Relaxed crystal structures

Cd4Se3S (R3m), relaxed in r2SCAN:
{"group": "R3m", "cell": {"a": 4.29, "c": 42.094}, "sites": [["Cd", "3a", 0, 0, 0], ["Cd", "3a", 0, 0, 0.2484], ["Cd", "3a", 0, 0, 0.4968], ["Cd", "3a", 0, 0, 0.745], ["Se", "3a", 0, 0, 0.3114], ["Se", "3a", 0, 0, 0.5598], ["Se", "3a", 0, 0, 0.8082], ["S", "3a", 0, 0, 0.0605]]}

Zn4Te3S (R3m), relaxed in r2SCAN:
{"group": "R3m", "cell": {"a": 4.207, "c": 41.113}, "sites": [["Zn", "3a", 0, 0, 0], ["Zn", "3a", 0, 0, 0.246], ["Zn", "3a", 0, 0, 0.4922], ["Zn", "3a", 0, 0, 0.7382], ["Te", "3a", 0, 0, 0.3099], ["Te", "3a", 0, 0, 0.5562], ["Te", "3a", 0, 0, 0.8025], ["S", "3a", 0, 0, 0.0567]]}

Hg4Se3S (R3m), relaxed in r2SCAN:
{"group": "R3m", "cell": {"a": 4.325, "c": 42.445}, "sites": [["Hg", "3a", 0, 0, 0], ["Hg", "3a", 0, 0, 0.2484], ["Hg", "3a", 0, 0, 0.4968], ["Hg", "3a", 0, 0, 0.7449], ["Se", "3a", 0, 0, 0.3113], ["Se", "3a", 0, 0, 0.5597], ["Se", "3a", 0, 0, 0.8081], ["S", "3a", 0, 0, 0.0604]]}

Zn4Te3Se (R3m), relaxed in r2SCAN:
{"group": "R3m", "cell": {"a": 4.249, "c": 41.582}, "sites": [["Zn", "3a", 0, 0, 0], ["Zn", "3a", 0, 0, 0.2476], ["Zn", "3a", 0, 0, 0.4952], ["Zn", "3a", 0, 0, 0.7427], ["Te", "3a", 0, 0, 0.3111], ["Te", "3a", 0, 0, 0.5587], ["Te", "3a", 0, 0, 0.8064], ["Se", "3a", 0, 0, 0.0591]]}
